Relaxed structures from a DFT study of Al(acac) adsorbed on Al/Rh-terminated RhAl(110)

They can include metastable forms and reference structures, such as a clean host or a free molecule. Learned potentials proposed many of the starting structures, and made any amorphous part.

A slab (Al33C5H7O2Rh32), relaxed in rev-vdW-DF2 with the first 32 atoms held:
79
Lattice="10.3569 0 0 -3.4523 9.7646 0 0 0 25" pbc="T T F"
Rh 0.863 1.221 6
Al 3.452 1.221 6
Rh 6.042 1.221 6
Al 8.631 1.221 6
Al 0 3.662 6
Rh 2.589 3.662 6
Al 5.178 3.662 6
Rh 7.768 3.662 6
Rh -0.863 6.103 6
Al 1.726 6.103 6
Rh 4.315 6.103 6
Al 6.905 6.103 6
Al -1.726 8.544 6
Rh 0.863 8.544 6
Al 3.452 8.544 6
Rh 6.042 8.544 6
Al 0 0 8.114
Rh 2.589 0 8.114
Al 5.178 0 8.114
Rh 7.768 0 8.114
Rh -0.863 2.441 8.114
Al 1.726 2.441 8.114
Rh 4.315 2.441 8.114
Al 6.905 2.441 8.114
Al -1.726 4.882 8.114
Rh 0.863 4.882 8.114
Al 3.452 4.882 8.114
Rh 6.042 4.882 8.114
Rh -2.589 7.324 8.114
Al 0 7.324 8.114
Rh 2.589 7.324 8.114
Al 5.179 7.324 8.114
Rh 0.868 1.216 10.185
Rh 6.036 1.226 10.188
Al 8.63 1.22 10.244
Al 0.007 3.657 10.245
Rh 2.597 3.658 10.187
Rh 7.753 3.667 10.192
Rh -0.868 6.11 10.186
Al 1.728 6.103 10.245
Rh 4.325 6.091 10.192
Rh 0.857 8.547 10.185
Al 3.447 8.548 10.247
Rh 6.05 8.541 10.187
Al -1.719 8.554 10.248
Al 3.452 1.22 10.26
Al 5.173 3.654 10.258
Al 6.903 6.102 10.264
Rh 7.761 0.019 12.248
Rh -0.856 2.422 12.244
Rh 0.886 4.883 12.247
Rh 2.571 7.323 12.246
Rh 4.322 2.45 12.271
Rh 6.061 4.91 12.344
Rh 7.756 7.303 12.308
Rh -0.872 9.752 12.269
Al 1.724 2.439 12.431
Al -1.669 4.844 12.364
Al 5.129 7.36 12.374
Al 1.725 9.761 12.432
Al 6.91 2.465 12.479
Al 3.473 4.895 12.48
Al -0.016 7.314 12.47
Al 6.901 9.744 12.47
Al 6.915 6.069 14.312
O 8.211 5.446 15.458
O 6.108 7.086 15.606
H 0.414 5.847 16.095
C -1.654 6.149 16.429
H 5.918 9.598 16.494
C 6.754 7.653 16.576
C -0.312 5.712 16.916
C -2.319 7.256 16.978
H -0.333 4.635 17.136
C 6.041 8.79 17.235
H 5.028 8.471 17.521
H 0.022 6.274 17.796
H -1.838 7.801 17.788
H 6.578 9.174 18.11

A slab (Al33C5H7O2Rh32), relaxed in rev-vdW-DF2 with the first 32 atoms held:
79
Lattice="10.3569 0 0 -3.4523 9.7646 0 0 0 25" pbc="T T F"
Rh 0.863 1.221 6
Al 3.452 1.221 6
Rh 6.042 1.221 6
Al 8.631 1.221 6
Al 0 3.662 6
Rh 2.589 3.662 6
Al 5.178 3.662 6
Rh 7.768 3.662 6
Rh -0.863 6.103 6
Al 1.726 6.103 6
Rh 4.315 6.103 6
Al 6.905 6.103 6
Al -1.726 8.544 6
Rh 0.863 8.544 6
Al 3.452 8.544 6
Rh 6.042 8.544 6
Al 0 0 8.114
Rh 2.589 0 8.114
Al 5.178 0 8.114
Rh 7.768 0 8.114
Rh -0.863 2.441 8.114
Al 1.726 2.441 8.114
Rh 4.315 2.441 8.114
Al 6.905 2.441 8.114
Al -1.726 4.882 8.114
Rh 0.863 4.882 8.114
Al 3.452 4.882 8.114
Rh 6.042 4.882 8.114
Rh -2.589 7.324 8.114
Al 0 7.324 8.114
Rh 2.589 7.324 8.114
Al 5.179 7.324 8.114
Rh 0.858 1.226 10.186
Al 3.452 1.22 10.244
Rh 6.047 1.215 10.186
Rh 2.577 3.666 10.189
Al 5.185 3.657 10.245
Rh 7.775 3.658 10.186
Rh -0.855 6.093 10.19
Rh 4.307 6.113 10.19
Al 6.904 6.103 10.244
Al -1.732 8.548 10.245
Rh 0.875 8.54 10.19
Rh 6.034 8.547 10.186
Al 8.631 1.22 10.26
Al -0.006 3.653 10.254
Al 1.726 6.103 10.265
Al 3.458 8.552 10.254
Rh 2.582 0.019 12.245
Rh 4.322 2.421 12.245
Rh 6.062 4.882 12.245
Rh 7.747 7.323 12.245
Rh -0.856 2.451 12.27
Rh 0.88 4.906 12.329
Rh 2.571 7.298 12.332
Rh 4.308 9.754 12.27
Al 0.001 -0.001 12.43
Al 6.904 2.441 12.43
Al 3.506 4.844 12.365
Al -0.054 7.361 12.367
Al 1.73 2.463 12.477
Al -1.707 4.894 12.477
Al 5.159 7.311 12.477
Al 1.722 9.742 12.477
Al 1.725 6.096 14.312
O 2.821 5.33 15.571
O 0.642 6.873 15.576
C 2.763 5.423 16.857
C 0.753 6.846 16.861
H 3.803 3.627 17.317
H 4.819 5.066 17.259
H -1.286 7.238 17.32
H -0.256 8.668 17.279
C 1.772 6.152 17.53
C 3.839 4.691 17.595
C -0.292 7.617 17.604
H 1.792 6.177 18.618
H 3.751 4.797 18.682
H -0.166 7.559 18.691

A slab (Al33C5H7O2Rh32), relaxed in rev-vdW-DF2 with the first 32 atoms held:
79
Lattice="10.3569 0 0 -3.4523 9.7646 0 0 0 25" pbc="T T F"
Rh 0.863 1.221 6
Al 3.452 1.221 6
Rh 6.042 1.221 6
Al 8.631 1.221 6
Al 0 3.662 6
Rh 2.589 3.662 6
Al 5.178 3.662 6
Rh 7.768 3.662 6
Rh -0.863 6.103 6
Al 1.726 6.103 6
Rh 4.315 6.103 6
Al 6.905 6.103 6
Al -1.726 8.544 6
Rh 0.863 8.544 6
Al 3.452 8.544 6
Rh 6.042 8.544 6
Al 0 0 8.114
Rh 2.589 0 8.114
Al 5.178 0 8.114
Rh 7.768 0 8.114
Rh -0.863 2.441 8.114
Al 1.726 2.441 8.114
Rh 4.315 2.441 8.114
Al 6.905 2.441 8.114
Al -1.726 4.882 8.114
Rh 0.863 4.882 8.114
Al 3.452 4.882 8.114
Rh 6.042 4.882 8.114
Rh -2.589 7.324 8.114
Al 0 7.324 8.114
Rh 2.589 7.324 8.114
Al 5.179 7.324 8.114
Rh 0.868 1.216 10.185
Rh 6.036 1.226 10.187
Al 8.63 1.222 10.245
Al 0.006 3.658 10.246
Rh 2.596 3.659 10.188
Rh 7.753 3.667 10.192
Rh -0.869 6.11 10.187
Al 1.727 6.103 10.244
Rh 4.325 6.091 10.192
Rh 0.857 8.547 10.185
Al 3.446 8.549 10.246
Rh 6.05 8.542 10.187
Al -1.719 8.554 10.248
Al 3.452 1.221 10.26
Al 5.172 3.654 10.258
Al 6.904 6.101 10.264
Rh 7.76 0.021 12.248
Rh -0.857 2.423 12.246
Rh 0.884 4.882 12.248
Rh 2.569 7.323 12.245
Rh 4.321 2.45 12.271
Rh 6.061 4.909 12.345
Rh 7.753 7.304 12.308
Rh -0.872 9.752 12.269
Al 1.723 2.439 12.431
Al -1.674 4.847 12.372
Al 5.125 7.363 12.366
Al 1.725 9.762 12.431
Al 6.91 2.465 12.48
Al 3.473 4.896 12.479
Al -0.017 7.314 12.47
Al 6.901 9.746 12.47
Al 6.879 6.09 14.313
O 5.915 7.112 15.497
O 8.128 5.619 15.571
H 5.519 9.661 16.18
H 0.243 6.212 16.385
C -1.86 6.401 16.537
C 6.457 7.785 16.462
C -2.625 7.493 16.971
C 5.638 8.918 16.987
C -0.539 6.072 17.151
H 4.627 8.56 17.231
H -0.517 5.008 17.428
H -2.234 8.112 17.776
H 6.092 9.397 17.862
H -0.312 6.695 18.023

A slab (Al33C5H7O2Rh32), relaxed in rev-vdW-DF2 with the first 32 atoms held:
79
Lattice="10.3569 0 0 -3.4523 9.7646 0 0 0 25" pbc="T T F"
Rh 0.863 1.221 6
Al 3.452 1.221 6
Rh 6.042 1.221 6
Al 8.631 1.221 6
Al 0 3.662 6
Rh 2.589 3.662 6
Al 5.178 3.662 6
Rh 7.768 3.662 6
Rh -0.863 6.103 6
Al 1.726 6.103 6
Rh 4.315 6.103 6
Al 6.905 6.103 6
Al -1.726 8.544 6
Rh 0.863 8.544 6
Al 3.452 8.544 6
Rh 6.042 8.544 6
Al 0 0 8.114
Rh 2.589 0 8.114
Al 5.178 0 8.114
Rh 7.768 0 8.114
Rh -0.863 2.441 8.114
Al 1.726 2.441 8.114
Rh 4.315 2.441 8.114
Al 6.905 2.441 8.114
Al -1.726 4.882 8.114
Rh 0.863 4.882 8.114
Al 3.452 4.882 8.114
Rh 6.042 4.882 8.114
Rh -2.589 7.324 8.114
Al 0 7.324 8.114
Rh 2.589 7.324 8.114
Al 5.179 7.324 8.114
Rh 0.857 1.227 10.187
Al 3.452 1.222 10.245
Rh 6.047 1.216 10.185
Rh 2.575 3.667 10.192
Al 5.184 3.658 10.247
Rh 7.775 3.659 10.188
Rh -0.853 6.091 10.192
Rh 4.31 6.11 10.187
Al 6.905 6.102 10.244
Al -1.733 8.549 10.245
Rh 0.872 8.542 10.186
Rh 6.035 8.547 10.185
Al 3.459 8.554 10.248
Al 8.631 1.221 10.26
Al -0.006 3.654 10.258
Al 1.726 6.101 10.264
Rh 2.582 0.022 12.248
Rh 4.322 2.423 12.246
Rh 6.062 4.882 12.248
Rh 7.747 7.323 12.244
Rh -0.857 2.45 12.271
Rh 0.883 4.909 12.345
Rh 2.575 7.305 12.308
Rh 4.307 9.752 12.268
Al 6.902 2.439 12.431
Al 3.504 4.847 12.374
Al -0.054 7.364 12.365
Al 6.904 9.762 12.431
Al 1.732 2.465 12.48
Al -1.705 4.896 12.479
Al 5.161 7.314 12.469
Al 1.723 9.746 12.471
Al 1.692 6.099 14.313
O 0.671 7.106 15.463
O 2.928 5.683 15.603
H 0.176 9.645 16.103
C 1.168 7.806 16.433
H 5.358 6.361 16.481
C 3.246 6.484 16.571
C 0.302 8.918 16.924
C 2.438 7.557 16.976
C 4.559 6.202 17.225
H -0.702 8.53 17.15
H 4.607 5.141 17.513
H 2.79 8.194 17.785
H 0.72 9.424 17.802
H 4.741 6.839 18.098

A slab (Al33C5H7O2Rh32), relaxed in rev-vdW-DF2 with the first 32 atoms held:
79
Lattice="10.3569 0 0 -3.4523 9.7646 0 0 0 25" pbc="T T F"
Rh 0.863 1.221 6
Al 3.452 1.221 6
Rh 6.042 1.221 6
Al 8.631 1.221 6
Al 0 3.662 6
Rh 2.589 3.662 6
Al 5.178 3.662 6
Rh 7.768 3.662 6
Rh -0.863 6.103 6
Al 1.726 6.103 6
Rh 4.315 6.103 6
Al 6.905 6.103 6
Al -1.726 8.544 6
Rh 0.863 8.544 6
Al 3.452 8.544 6
Rh 6.042 8.544 6
Al 0 0 8.114
Rh 2.589 0 8.114
Al 5.178 0 8.114
Rh 7.768 0 8.114
Rh -0.863 2.441 8.114
Al 1.726 2.441 8.114
Rh 4.315 2.441 8.114
Al 6.905 2.441 8.114
Al -1.726 4.882 8.114
Rh 0.863 4.882 8.114
Al 3.452 4.882 8.114
Rh 6.042 4.882 8.114
Rh -2.589 7.324 8.114
Al 0 7.324 8.114
Rh 2.589 7.324 8.114
Al 5.179 7.324 8.114
Rh 0.853 1.233 10.191
Al 3.452 1.221 10.244
Rh 6.047 1.213 10.187
Rh 2.582 3.665 10.187
Al 5.173 3.666 10.246
Rh 7.782 3.656 10.192
Rh -0.857 6.097 10.187
Rh 4.311 6.108 10.185
Al 6.905 6.102 10.245
Al -1.719 8.54 10.246
Rh 0.87 8.541 10.185
Al 3.446 8.535 10.248
Rh 6.033 8.547 10.187
Al 8.632 1.222 10.264
Al 0.006 3.67 10.257
Al 1.726 6.103 10.26
Rh 2.61 0 12.245
Rh 4.295 2.442 12.248
Rh 6.036 4.901 12.246
Rh -2.582 7.303 12.248
Rh 7.783 0.019 12.309
Rh 9.475 2.415 12.343
Rh 0.857 4.874 12.271
Rh 2.598 7.337 12.269
Al 6.853 2.477 12.372
Al 3.455 4.885 12.431
Al 0.001 7.327 12.431
Al -3.399 9.725 12.366
Al 5.196 0.01 12.47
Al 1.706 2.428 12.479
Al 8.626 4.859 12.479
Al 5.182 7.343 12.471
Al 8.66 1.233 14.312
O 9.646 0.225 15.49
O 7.418 1.697 15.58
H 6.633 7.457 16.195
H 4.965 1.089 16.438
C 5.673 9.323 16.471
C 7.072 0.922 16.56
C 6.513 8.206 16.997
C 4.403 9.608 16.996
C 5.757 1.244 17.19
H -2.836 8.58 17.225
H 5.728 2.311 17.457
H 4.031 8.994 17.814
H 6.076 7.729 17.881
H 5.55 0.628 18.072
